Relaxed structures from a DFT study of the intrinsic stacking fault on (111) in a random zinc-blende Ga0.5In0.5As alloy

They can include metastable forms and reference structures, such as a clean host or a free molecule. Learned potentials proposed many of the starting structures, and made any amorphous part.

The alloy (72 As, 36 Ga and 36 In atoms), relaxed in r2SCAN:
144
Lattice="12.4885 -7.2102 0 0 14.4205 0 0 -2.4034 20.4183" pbc="T T T"
In 8.325 -2.295 0.348
In 4.094 -2.359 0.38
Ga 10.432 1.209 0.385
Ga 6.186 1.261 0.381
In 8.327 4.729 0.362
Ga 0.059 4.806 0.449
In 6.216 8.399 0.4
Ga 0.079 11.95 0.435
In 10.529 -6.013 0.508
Ga 2.115 1.196 0.472
Ga 4.103 4.704 0.457
In 2.016 8.381 0.488
As 10.531 1.273 2.845
As 6.097 1.283 2.874
As 0.136 4.732 2.929
As 4.036 4.726 2.946
As 0.148 11.906 2.929
As 4.01 -2.464 3.019
As 8.302 -2.313 2.955
As 2.088 1.148 2.955
As 8.338 4.866 2.96
As 6.114 8.518 3.003
As 10.553 -5.939 3.123
As 2.085 8.369 3.138
Ga 2.052 -1.196 3.806
In 6.135 -1.173 3.845
In 10.508 -1.18 3.766
Ga 0.126 2.403 3.837
Ga 4.069 2.391 3.783
In 8.324 2.394 3.777
Ga 2.069 5.97 3.826
In 6.159 6.021 3.79
Ga 0.038 9.582 3.812
In 8.315 -4.757 3.855
In 10.528 5.963 3.873
Ga 4.106 9.636 3.861
As 2.043 -1.093 6.29
As 0.107 2.343 6.336
As 12.405 2.315 6.293
As 4.047 2.351 6.28
As 1.977 5.933 6.319
As 4.256 9.684 6.318
As 10.51 -1.161 6.375
As 8.411 2.453 6.402
As 6.254 6.005 6.383
As 8.244 -4.702 6.458
As 6.13 -1.214 6.475
As 10.547 5.916 6.508
Ga 4.087 0.016 7.126
In 2.05 10.837 7.113
Ga 0.034 0.017 7.211
Ga 10.461 3.531 7.235
Ga 2.07 3.596 7.196
In 6.184 3.557 7.232
Ga 0 7.203 7.187
In 4.112 7.216 7.21
Ga 6.222 -3.566 7.274
In 10.475 -3.607 7.266
In 8.345 -0.008 7.267
In 8.375 7.229 7.289
As 4.118 0.02 9.578
As 12.374 -7.127 9.695
As 12.413 -0.035 9.688
As 10.384 3.41 9.7
As 2.076 3.792 9.701
As 2.082 10.796 9.719
As 6.362 -3.643 9.761
As 4.273 7.212 9.83
As 10.446 -3.578 9.896
As 8.429 -0.085 9.878
As 6.105 3.657 9.851
As 8.347 7.336 9.91
Ga 10.409 -5.934 10.62
In 4.195 -2.392 10.607
Ga 8.369 -2.427 10.633
Ga 12.485 -2.337 10.554
In 6.231 1.152 10.632
In 2.063 1.291 10.581
In 8.339 4.796 10.632
In 12.439 4.791 10.604
Ga 4.128 4.893 10.632
Ga 6.262 8.447 10.637
Ga 10.433 1.115 10.66
In 2.067 8.366 10.674
As 0.029 4.982 13.035
As 10.461 -5.97 13.084
As 8.275 -2.299 13.107
As 4.19 4.951 13.122
As 6.119 8.406 13.112
As 4.016 -2.357 13.246
As 2.234 1.168 13.213
As 10.423 1.152 13.192
As 0.02 11.834 13.245
As 6.226 1.034 13.256
As 8.479 4.691 13.251
As 2.066 8.429 13.312
In 10.424 -3.495 14.003
In 0.054 -0.071 14.013
Ga 8.332 -0.007 14.021
In 6.243 3.545 14.029
Ga 10.474 3.492 14.026
In 2.077 3.671 14.016
Ga 0.017 7.233 14.033
In 8.313 7.219 13.985
Ga 4.129 7.255 14.03
In 6.19 -3.564 14.095
Ga 4.184 -0.058 14.095
Ga 2.089 10.777 14.086
As 8.226 -0.046 16.536
As 10.429 3.561 16.483
As 0.127 7.139 16.525
As 4.189 7.307 16.537
As 12.458 -7.234 16.621
As 4.226 -0.098 16.571
As 1.917 3.655 16.64
As 8.192 7.325 16.613
As 2.24 10.745 16.57
As 6.269 -3.566 16.743
As 10.364 -3.398 16.656
As 6.181 3.44 16.652
Ga 6.204 1.103 17.433
In 10.437 1.117 17.409
In 8.301 4.811 17.39
Ga 2.115 8.392 17.356
Ga 6.183 8.483 17.412
In 10.378 -5.905 17.47
Ga 4.2 -2.413 17.465
Ga 12.443 -2.361 17.487
Ga 8.287 -2.317 17.479
In 2.108 1.178 17.488
In 4.106 4.823 17.465
In 0.073 11.93 17.474
As 2.005 8.394 19.843
As 6.115 1.153 19.93
As 6.216 8.435 19.855
As 12.38 -2.482 19.974
As 4.152 -2.269 19.95
As 8.299 -2.184 19.963
As 10.553 1.141 20.036
As 8.396 4.811 19.999
As 10.533 -5.94 20.078
As 2.059 1.154 20.116
As 4.108 4.632 20.077
As 0.163 11.905 20.107

The alloy (72 As, 36 Ga and 36 In atoms), relaxed in r2SCAN:
144
Lattice="12.4885 -7.2102 0 0 14.4205 0 2.0814 1.2017 20.4197" pbc="T T T"
In 8.328 -2.298 0.355
Ga 10.437 1.211 0.38
Ga 6.18 1.267 0.379
In 8.319 4.729 0.359
In 6.21 8.41 0.4
Ga 0.077 11.955 0.437
In 4.106 12.069 0.378
In 10.53 -6.012 0.512
Ga 2.115 1.196 0.464
Ga 4.1 4.707 0.457
Ga 0.059 4.808 0.451
In 2.019 8.376 0.49
As 10.537 1.265 2.841
As 12.624 -2.478 2.935
As 2.085 1.146 2.946
As 6.093 1.282 2.871
As 4.033 4.723 2.948
As 12.636 4.694 2.929
As 8.299 -2.32 2.96
As 8.33 4.857 2.957
As 6.109 8.523 3.002
As 4.012 11.951 3.018
As 2.084 8.362 3.14
As 10.552 8.481 3.123
Ga 12.614 -4.807 3.836
In 6.133 -1.172 3.844
In 10.503 -1.185 3.775
Ga 4.063 2.385 3.779
In 8.33 2.383 3.768
Ga 12.528 2.369 3.815
Ga 2.071 5.966 3.839
In 6.156 6.027 3.782
Ga 2.055 13.225 3.797
In 10.521 5.961 3.857
Ga 4.099 9.632 3.869
In 8.315 9.657 3.861
As 12.598 -4.862 6.336
As 4.048 2.348 6.274
As 12.414 2.316 6.298
As 1.991 5.933 6.336
As 4.246 9.679 6.329
As 2.051 13.337 6.278
As 10.505 -1.165 6.388
As 8.432 2.44 6.392
As 6.263 6.019 6.375
As 6.13 -1.21 6.473
As 10.548 5.927 6.487
As 8.247 9.717 6.462
Ga 4.09 0.016 7.138
In 2.048 10.858 7.12
Ga 12.49 -0.016 7.189
Ga 2.076 3.59 7.204
In 6.2 3.556 7.17
Ga 10.471 3.551 7.216
In 4.128 7.211 7.247
Ga 12.526 7.227 7.189
In 10.476 -3.613 7.283
In 8.338 -0.014 7.292
In 8.383 7.23 7.301
Ga 6.216 10.854 7.255
As 4.123 0.01 9.595
As 12.405 -0.054 9.685
As 10.392 3.441 9.676
As 2.086 3.765 9.713
As 12.378 7.276 9.668
As 2.075 10.836 9.728
As 6.355 10.771 9.731
As 6.122 3.647 9.776
As 10.444 -3.606 9.919
As 8.408 -0.1 9.909
As 4.298 7.196 9.878
As 8.36 7.322 9.925
Ga 8.349 -2.463 10.638
Ga 12.491 -2.364 10.564
Ga 10.421 1.149 10.591
In 6.217 1.183 10.643
In 2.049 1.254 10.596
Ga 4.165 4.841 10.62
In 8.322 4.775 10.627
In 2.063 8.386 10.603
Ga 10.438 8.446 10.64
In 4.214 12.02 10.638
In 12.43 4.809 10.659
Ga 6.299 8.469 10.657
As 12.534 -2.342 13.042
As 8.193 -2.439 13.112
As 10.378 1.331 13.078
As 4.291 4.763 13.105
As 10.569 8.304 13.112
As 6.279 8.566 13.141
As 2.107 1.013 13.235
As 2.077 8.582 13.21
As 6.082 1.224 13.272
As 8.324 4.641 13.253
As 12.477 4.771 13.323
As 4.153 12.039 13.293
In 10.404 -3.613 13.947
In 2.124 3.542 13.976
Ga 6.247 3.553 14.045
Ga 12.537 7.135 14.022
In 4.172 7.245 14.009
In 8.355 7.165 13.999
Ga 4.162 -0.05 14.112
In 8.292 0.036 14.052
In 12.461 0.094 14.064
Ga 10.398 3.592 14.076
Ga 2.103 10.865 14.082
Ga 6.204 10.863 14.052
As 6.299 3.518 16.536
As 12.496 7.199 16.481
As 10.276 -3.491 16.582
As 4.311 -0.069 16.588
As 2.055 3.596 16.591
As 10.298 3.553 16.573
As 8.278 7.053 16.628
As 4.012 7.251 16.636
As 2.214 10.765 16.563
As 6.264 10.918 16.552
As 8.352 0.043 16.715
As 12.428 0.201 16.701
Ga 8.271 -2.325 17.395
Ga 6.283 1.202 17.442
Ga 8.272 4.717 17.424
In 12.511 4.748 17.408
In 10.375 8.433 17.407
Ga 4.2 12.006 17.39
In 12.458 -2.313 17.474
In 2.146 1.136 17.469
Ga 10.353 1.282 17.508
In 4.19 4.782 17.491
In 6.199 8.424 17.457
Ga 2.044 8.453 17.48
As 8.305 -2.375 19.841
As 6.236 1.341 19.935
As 8.188 4.764 19.923
As 4.093 12.003 19.867
As 14.466 1.123 19.97
As 10.375 1.421 19.983
As 12.632 4.753 20.037
As 10.472 8.422 20.011
As 12.616 -2.338 20.081
As 2.242 1.094 20.102
As 4.138 4.759 20.117
As 6.193 8.239 20.071

The alloy (72 As, 36 Ga and 36 In atoms), relaxed in r2SCAN:
144
Lattice="12.4885 -7.2102 0 0 14.4205 0 -2.0814 1.2017 20.418" pbc="T T T"
In 4.098 -2.347 0.386
In 8.335 -2.291 0.356
Ga 10.434 1.219 0.382
Ga 6.181 1.261 0.38
In 8.322 4.722 0.359
In 6.208 8.401 0.403
Ga 0.072 11.959 0.434
In 10.527 -6.007 0.502
Ga 2.108 1.199 0.47
Ga 4.093 4.708 0.458
Ga 0.059 4.809 0.451
In 2.024 8.385 0.487
As 10.537 1.267 2.843
As 2.087 1.145 2.95
As 6.098 1.273 2.873
As 0.141 4.732 2.932
As 4.033 4.721 2.945
As 0.153 11.904 2.926
As 8.307 -2.313 2.964
As 8.333 4.855 2.955
As 6.115 8.522 3.006
As 4.014 11.95 3.026
As 10.553 -5.938 3.114
As 2.088 8.367 3.139
In 10.513 -1.184 3.782
Ga 0.124 2.403 3.828
Ga 4.071 2.383 3.776
In 8.329 2.384 3.771
Ga 2.073 5.972 3.832
In 6.156 6.024 3.778
In 10.526 5.962 3.843
Ga 0.038 9.579 3.816
Ga 2.058 13.224 3.803
In 8.319 -4.758 3.862
In 6.134 -1.177 3.858
Ga 4.106 9.629 3.877
As 2.048 -1.087 6.285
As 0.105 2.346 6.322
As 4.054 2.349 6.27
As 1.986 5.935 6.325
As -0.09 9.518 6.301
As 4.247 9.674 6.34
As 10.507 -1.169 6.398
As 8.421 2.444 6.394
As 6.249 6.023 6.37
As 8.248 -4.702 6.466
As 6.12 -1.219 6.491
As 10.551 5.923 6.469
In 2.036 10.843 7.106
Ga 0.034 0.018 7.179
Ga 4.082 0.023 7.152
Ga 2.075 3.591 7.169
In 6.199 3.569 7.183
Ga 10.459 3.555 7.22
Ga 0.005 7.187 7.205
Ga 6.218 -3.578 7.285
In 10.483 -3.621 7.293
In 8.334 -0.014 7.279
In 4.116 7.207 7.262
In 8.387 7.22 7.269
As 4.11 0.029 9.615
As -0.112 0.071 9.655
As 10.381 3.45 9.683
As 2.089 3.767 9.663
As -0.066 7.143 9.71
As 2.058 10.806 9.71
As 6.369 -3.67 9.769
As 6.132 3.671 9.792
As 10.47 -3.625 9.933
As 8.418 -0.097 9.89
As 4.29 7.177 9.896
As 8.378 7.298 9.886
Ga 10.428 -6.003 10.65
Ga 8.387 -2.455 10.627
In 4.19 -2.409 10.583
In 6.232 1.199 10.619
Ga 10.432 1.151 10.571
In 2.021 1.291 10.59
Ga 0.037 4.82 10.581
Ga 4.136 4.813 10.626
Ga 6.324 8.408 10.647
In -0.056 12.029 10.631
In 8.326 4.786 10.692
In 2.072 8.382 10.66
As 10.433 1.367 13.046
As 8.34 -2.377 13.09
As 4.144 4.657 13.117
As 0.158 4.785 13.074
As 10.449 8.222 13.136
As 6.387 8.32 13.123
As 1.933 1.247 13.233
As 6.183 1.321 13.239
As 4.03 12.014 13.213
As 8.326 4.751 13.343
As 2.111 8.567 13.282
As -0.02 12.041 13.288
In 10.474 -3.678 13.927
In 8.349 0.099 14.028
Ga 2.1 3.573 14.017
In 4.198 7.138 14.01
Ga 8.387 7.142 13.976
In -0.021 7.245 14.024
In 6.219 10.8 14.02
In 4.086 0.051 14.146
Ga 6.203 3.624 14.067
Ga 10.439 3.622 14.062
Ga 2.029 10.887 14.09
Ga 0 14.387 14.071
As 8.347 7.209 16.445
As 2.147 3.526 16.518
As 10.543 3.533 16.549
As 10.39 -3.62 16.552
As 6.11 -3.493 16.639
As 0.148 -0.061 16.558
As 6.12 3.582 16.568
As 4.12 7.041 16.638
As -0.172 7.246 16.646
As 2.093 10.929 16.583
As 8.282 0.21 16.676
As 4.173 0.049 16.781
Ga 4.099 -2.325 17.435
Ga 4.104 4.719 17.447
In 8.355 4.756 17.379
In 2.029 8.418 17.44
In 6.224 8.417 17.411
Ga 0.024 12.015 17.383
In 8.315 -2.305 17.457
Ga 2.103 1.216 17.451
Ga 10.363 1.241 17.504
Ga 6.2 1.298 17.488
In 0.028 4.772 17.479
In 10.477 8.351 17.456
As 4.14 -2.375 19.874
As 2.061 1.348 19.941
As 4.019 4.76 19.937
As -0.078 12.013 19.86
As 10.303 1.128 19.985
As 6.218 1.427 19.97
As 8.47 4.756 20.017
As 6.309 8.414 20.014
As 8.458 -2.332 20.068
As -0.028 4.758 20.108
As 2.026 8.236 20.06
As -1.925 15.518 20.093

The alloy (72 As, 36 Ga and 36 In atoms), relaxed in r2SCAN:
144
Lattice="12.4885 -7.2102 0 0 14.4205 0 2.0814 1.2017 20.4191" pbc="T T T"
In 8.343 -2.281 0.372
Ga 10.438 1.209 0.369
Ga 6.195 1.273 0.373
In 8.327 4.73 0.377
Ga 0.056 4.81 0.446
In 6.194 8.408 0.404
In 4.103 12.078 0.383
In 10.529 -6.015 0.492
Ga 2.126 1.198 0.472
Ga 4.101 4.703 0.456
In 2.002 8.371 0.486
Ga 0.073 11.965 0.459
As 10.537 1.261 2.834
As 12.625 -2.477 2.929
As 6.103 1.282 2.867
As 4.033 4.722 2.946
As 12.632 4.703 2.948
As 8.308 -2.31 2.974
As 2.092 1.146 2.952
As 8.335 4.861 2.973
As 6.105 8.522 3.005
As 4.01 11.956 3.026
As 2.081 8.361 3.135
As 10.554 8.481 3.106
Ga 12.612 -4.809 3.825
In 6.134 -1.17 3.849
In 10.514 -1.183 3.788
Ga 4.073 2.386 3.78
In 8.334 2.383 3.771
Ga 12.524 2.367 3.809
Ga 2.068 5.967 3.833
In 6.153 6.025 3.785
In 8.317 9.657 3.849
Ga 2.056 13.229 3.815
In 10.52 5.972 3.877
Ga 4.096 9.632 3.87
As 12.587 -4.873 6.323
As 4.048 2.344 6.275
As 12.402 2.306 6.291
As 1.973 5.927 6.326
As 4.236 9.672 6.332
As 2.048 13.337 6.298
As 10.503 -1.177 6.4
As 8.424 2.443 6.394
As 6.244 6.015 6.378
As 6.13 -1.216 6.479
As 10.537 5.931 6.508
As 8.239 9.711 6.451
In 2.033 10.847 7.114
Ga 4.096 0.016 7.15
Ga 12.483 -0.02 7.202
Ga 10.467 3.546 7.215
Ga 2.063 3.582 7.179
In 6.195 3.558 7.188
In 4.105 7.202 7.245
Ga 12.521 7.228 7.208
In 10.471 -3.632 7.285
In 8.341 -0.011 7.287
In 8.361 7.231 7.304
Ga 6.213 10.844 7.257
As 4.145 0.019 9.61
As 12.406 -0.057 9.706
As 10.403 3.438 9.674
As 2.064 3.756 9.676
As 12.375 7.29 9.693
As 2.057 10.822 9.719
As 6.36 10.759 9.735
As 6.127 3.659 9.797
As 10.444 -3.634 9.922
As 8.433 -0.092 9.901
As 4.259 7.172 9.876
As 8.322 7.325 9.93
Ga 8.372 -2.456 10.607
Ga 12.48 -2.38 10.557
In 6.259 1.191 10.642
Ga 10.434 1.157 10.62
In 2.064 1.269 10.589
Ga 4.12 4.808 10.604
In 8.345 4.784 10.619
In 2.056 8.387 10.634
In 4.205 12.004 10.589
In 12.428 4.821 10.653
Ga 6.239 8.448 10.657
Ga 10.398 8.42 10.661
As 12.501 -2.397 13.022
As 8.295 -2.396 13.052
As 10.439 1.359 13.114
As 4.141 4.652 13.071
As 10.425 8.237 13.13
As 6.061 8.473 13.125
As 2.254 1.094 13.217
As 8.462 4.734 13.237
As 2.025 8.559 13.247
As 4.071 11.976 13.221
As 6.311 1.31 13.265
As 12.498 4.821 13.308
In 6.249 5.962 13.948
In 12.552 -4.859 13.966
In 10.398 -1.129 13.983
Ga 4.23 2.365 14.018
In 2.107 6.044 13.994
In 8.3 9.581 13.978
Ga 2.094 13.177 14.025
In 6.208 -1.182 14.096
Ga 8.384 2.423 14.063
Ga 12.463 2.447 14.063
Ga 10.432 5.94 14.069
Ga 4.069 9.66 14.055
As 12.439 2.252 16.549
As 4.309 2.36 16.496
As 2.173 13.144 16.489
As 12.546 -4.774 16.587
As 10.269 -1.087 16.644
As 8.338 2.391 16.576
As 10.311 5.936 16.551
As 6.362 5.967 16.575
As 2.137 6.131 16.611
As 4.033 9.673 16.56
As 8.284 9.797 16.604
As 6.211 -1.176 16.734
Ga 8.279 -2.309 17.434
Ga 6.291 1.224 17.429
Ga 8.309 4.744 17.415
In 12.511 4.74 17.409
Ga 2.039 8.438 17.43
In 6.196 8.432 17.444
In 10.379 8.437 17.41
Ga 4.146 12.007 17.41
In 12.473 -2.302 17.462
In 2.184 1.158 17.455
Ga 10.358 1.256 17.45
In 4.217 4.789 17.487
As 8.319 -2.362 19.883
As 14.456 1.116 19.94
As 6.249 1.354 19.935
As 10.383 1.424 19.948
As 8.199 4.774 19.926
As 4.076 12.006 19.892
As 12.639 4.757 20.045
As 10.457 8.419 20.022
As 12.617 -2.334 20.078
As 2.258 1.098 20.098
As 4.135 4.757 20.118
As 6.176 8.232 20.064

The alloy (72 As, 36 Ga and 36 In atoms), relaxed in r2SCAN:
144
Lattice="12.4885 -7.2102 0 0 14.4205 0 -2.0814 1.2017 20.4184" pbc="T T T"
In 8.332 -2.292 0.331
In 4.103 -2.357 0.393
Ga 10.44 1.206 0.374
Ga 6.197 1.258 0.391
In 8.332 4.736 0.37
In 6.182 8.413 0.403
In 10.518 -6.011 0.502
Ga 2.129 1.192 0.466
Ga 4.093 4.714 0.464
Ga 0.055 4.808 0.465
In 2.011 8.376 0.469
Ga 0.078 11.956 0.462
As 10.537 1.259 2.837
As 8.302 -2.317 2.944
As 2.095 1.145 2.949
As 6.104 1.275 2.88
As 0.131 4.734 2.941
As 0.149 11.907 2.949
As 4.03 4.728 2.951
As 8.337 4.863 2.969
As 6.102 8.523 3.004
As 4.013 11.95 3.032
As 10.548 -5.939 3.115
As 2.08 8.362 3.126
In 10.499 -1.186 3.786
Ga 0.124 2.399 3.822
Ga 4.074 2.386 3.778
In 8.336 2.386 3.77
Ga 2.066 5.971 3.835
In 6.155 6.027 3.785
Ga 0.037 9.574 3.812
Ga 2.06 13.226 3.813
In 8.311 -4.759 3.851
In 6.141 -1.179 3.853
In 10.523 5.97 3.873
Ga 4.094 9.626 3.874
As 2.055 -1.089 6.296
As 0.103 2.339 6.317
As 4.057 2.346 6.271
As 1.976 5.929 6.327
As -0.085 9.519 6.296
As 4.244 9.668 6.335
As 10.501 -1.171 6.4
As 8.431 2.442 6.393
As 6.244 6.019 6.379
As 8.237 -4.709 6.455
As 6.136 -1.219 6.483
As 10.544 5.933 6.503
Ga 4.1 0.017 7.142
In 2.041 10.84 7.114
Ga 0.041 0.02 7.197
Ga 2.069 3.58 7.17
In 6.204 3.561 7.183
Ga 10.466 3.554 7.219
Ga -0.003 7.192 7.201
Ga 6.212 -3.576 7.273
In 10.47 -3.628 7.274
In 8.34 -0.009 7.301
In 4.103 7.203 7.257
In 8.364 7.227 7.301
As 4.138 0.023 9.601
As -0.109 0.085 9.676
As 10.389 3.453 9.679
As 2.065 3.75 9.663
As -0.086 7.153 9.704
As 2.063 10.803 9.719
As 6.345 -3.659 9.755
As 6.132 3.666 9.792
As 10.434 -3.625 9.909
As 8.418 -0.084 9.917
As 4.246 7.173 9.891
As 8.32 7.324 9.927
Ga -0.006 4.822 10.534
Ga 10.402 -5.992 10.63
Ga 8.361 -2.454 10.619
In 4.186 -2.4 10.601
Ga 10.432 1.166 10.604
In 2.064 1.269 10.591
Ga 4.121 4.802 10.592
In -0.048 12.034 10.621
In 6.237 1.205 10.651
In 8.335 4.793 10.662
In 2.042 8.379 10.678
Ga 6.238 8.44 10.661
As 0.028 4.791 12.992
As 8.293 -2.396 13.071
As 10.442 1.373 13.089
As 4.146 4.643 13.057
As 10.447 8.24 13.087
As 6.069 8.469 13.128
As 2.258 1.097 13.224
As 4.043 12.014 13.234
As 6.275 1.336 13.274
As 8.451 4.748 13.292
As 2.014 8.553 13.302
As 0.037 12.042 13.268
In 10.432 -1.124 13.916
In 0.068 2.342 13.973
Ga 8.377 2.4 14.046
In 2.114 6.008 13.991
In 6.21 5.964 14.005
Ga 10.476 5.951 14.015
In 8.328 9.558 13.955
Ga 4.085 9.689 14.023
In 6.197 -1.158 14.085
Ga 4.195 2.387 14.077
Ga -0.049 9.698 14.07
Ga 2.068 13.209 14.098
As 8.309 2.236 16.538
As 10.501 5.943 16.479
As 4.134 9.793 16.498
As 8.393 -4.801 16.577
As 2.047 -1.171 16.601
As 10.471 -1.073 16.555
As 0.148 2.359 16.601
As 4.163 2.403 16.588
As 6.132 5.912 16.65
As 2.212 5.952 16.606
As -0.143 9.675 16.566
As 6.12 -1.1 16.716
Ga 4.092 -2.323 17.383
Ga 2.14 1.201 17.437
Ga 10.371 1.211 17.446
Ga 6.203 1.265 17.44
In 8.367 4.723 17.408
In 2.049 8.444 17.404
In 6.207 8.442 17.407
Ga -0.005 12.02 17.378
In 8.344 -2.323 17.451
Ga 4.134 4.729 17.481
In 0.045 4.81 17.503
In 10.504 8.353 17.491
As 4.134 -2.373 19.842
As 2.095 1.332 19.942
As 6.223 1.429 19.942
As -0.081 12.014 19.868
As 10.297 1.108 19.951
As 4.028 4.765 19.971
As 8.482 4.752 20.046
As 2.017 8.235 20.035
As 6.284 8.431 20.02
As 8.464 -2.338 20.07
As -0.032 4.762 20.131
As -1.916 15.513 20.125

The alloy (72 As, 36 Ga and 36 In atoms), relaxed in r2SCAN:
144
Lattice="12.4885 -7.2102 0 0 14.4205 0 0 -2.4034 20.4199" pbc="T T T"
In 4.095 -2.347 0.409
In 8.335 -2.304 0.362
Ga 10.434 1.211 0.401
Ga 6.185 1.275 0.365
In 8.324 4.746 0.373
In 6.202 8.411 0.378
In 10.519 -6.017 0.49
Ga 2.116 1.2 0.458
Ga 4.094 4.701 0.472
Ga 0.057 4.79 0.453
In 2.011 8.383 0.472
Ga 0.073 11.975 0.456
As 2.088 1.147 2.944
As 6.098 1.286 2.862
As 10.532 1.267 2.858
As 0.134 4.724 2.932
As 0.146 11.916 2.946
As 4.012 -2.466 3.042
As 8.306 -2.323 2.967
As 4.027 4.72 2.956
As 8.333 4.867 2.969
As 6.106 8.522 2.986
As 10.549 -5.945 3.105
As 2.08 8.366 3.128
Ga 2.055 -1.188 3.815
In 6.141 -1.165 3.845
In 10.509 -1.187 3.781
Ga 0.121 2.396 3.825
Ga 4.069 2.382 3.782
In 8.323 2.392 3.777
Ga 2.063 5.971 3.83
In 6.15 6.029 3.781
Ga 0.038 9.583 3.815
In 8.313 -4.772 3.851
In 10.52 5.969 3.88
Ga 4.099 9.626 3.867
As 2.048 -1.081 6.299
As 0.102 2.34 6.319
As 4.054 2.346 6.277
As 12.403 2.316 6.297
As 1.974 5.932 6.324
As 4.243 9.671 6.327
As 10.507 -1.169 6.394
As 8.419 2.452 6.402
As 6.248 6.021 6.374
As 8.24 -4.711 6.451
As 6.135 -1.208 6.476
As 10.54 5.931 6.511
Ga 4.095 0.016 7.148
In 2.042 10.846 7.112
Ga 6.215 -3.571 7.249
Ga 0.033 0.023 7.206
Ga 12.486 -0.011 7.199
Ga 10.463 3.548 7.23
Ga 2.07 3.583 7.172
In 6.193 3.57 7.203
In 4.107 7.202 7.245
In 10.471 -3.626 7.269
In 8.346 -0.007 7.289
In 8.364 7.229 7.309
As 4.133 0.009 9.608
As 12.37 -7.126 9.688
As 6.359 -3.659 9.725
As 12.411 -0.053 9.702
As 10.391 3.435 9.694
As 2.072 3.748 9.667
As 2.066 10.801 9.717
As 6.124 3.661 9.816
As 10.445 -3.63 9.903
As 8.434 -0.096 9.903
As 4.269 7.164 9.875
As 8.326 7.319 9.935
Ga 0 4.829 10.52
Ga 8.373 -2.464 10.599
In 4.203 -2.424 10.593
Ga 10.437 1.148 10.636
In 6.25 1.181 10.626
In 2.058 1.266 10.594
Ga 4.115 4.81 10.625
In 12.439 4.82 10.622
In 2.07 8.368 10.648
Ga 6.247 8.454 10.644
Ga 10.396 -5.986 10.655
In 8.338 4.786 10.663
As 8.3 -2.409 13.045
As 0.029 4.809 12.973
As 10.425 -6.156 13.123
As 10.449 1.338 13.135
As 4.129 4.665 13.1
As 6.077 8.495 13.107
As 4.077 -2.446 13.226
As 2.243 1.096 13.225
As 6.295 1.3 13.242
As 8.456 4.747 13.291
As 2.057 8.538 13.265
As 0.035 12.04 13.267
In 8.297 -4.834 14.024
Ga 2.107 -1.242 14.039
In 10.422 -1.181 13.965
In 0.061 2.378 13.969
Ga 4.223 2.364 14.012
Ga 8.367 2.398 14.044
In 6.226 6.005 13.969
Ga 10.477 5.966 14.024
Ga 0.007 9.674 14.015
In 6.22 -1.189 14.085
In 2.071 6.024 14.054
Ga 4.099 9.661 14.073
As 2.227 -1.253 16.511
As 8.244 2.306 16.534
As 4.288 2.37 16.485
As 10.468 6.042 16.484
As 0.072 9.538 16.479
As 10.37 -1.366 16.62
As 0.052 2.552 16.594
As 6.186 6.194 16.597
As 4.126 9.645 16.588
As 8.188 -4.696 16.673
As 6.248 -1.217 16.721
As 1.936 6.06 16.692
In 10.403 -5.924 17.437
Ga 4.191 -2.411 17.445
In 10.432 1.129 17.437
In 2.141 1.2 17.448
Ga 6.218 1.162 17.426
In 8.307 4.829 17.354
Ga 2.073 8.431 17.389
Ga 6.171 8.513 17.403
In 0.082 11.975 17.439
Ga 8.288 -2.36 17.506
Ga 12.434 -2.389 17.509
In 4.123 4.807 17.457
As 4.154 -2.269 19.945
As 6.109 1.185 19.935
As 1.996 8.422 19.878
As 6.211 8.461 19.858
As 12.369 -2.5 19.996
As 8.304 -2.19 19.99
As 8.381 4.819 19.977
As 10.537 -5.949 20.059
As 2.059 1.156 20.093
As 10.555 1.153 20.067
As 4.101 4.616 20.074
As 0.163 11.92 20.085
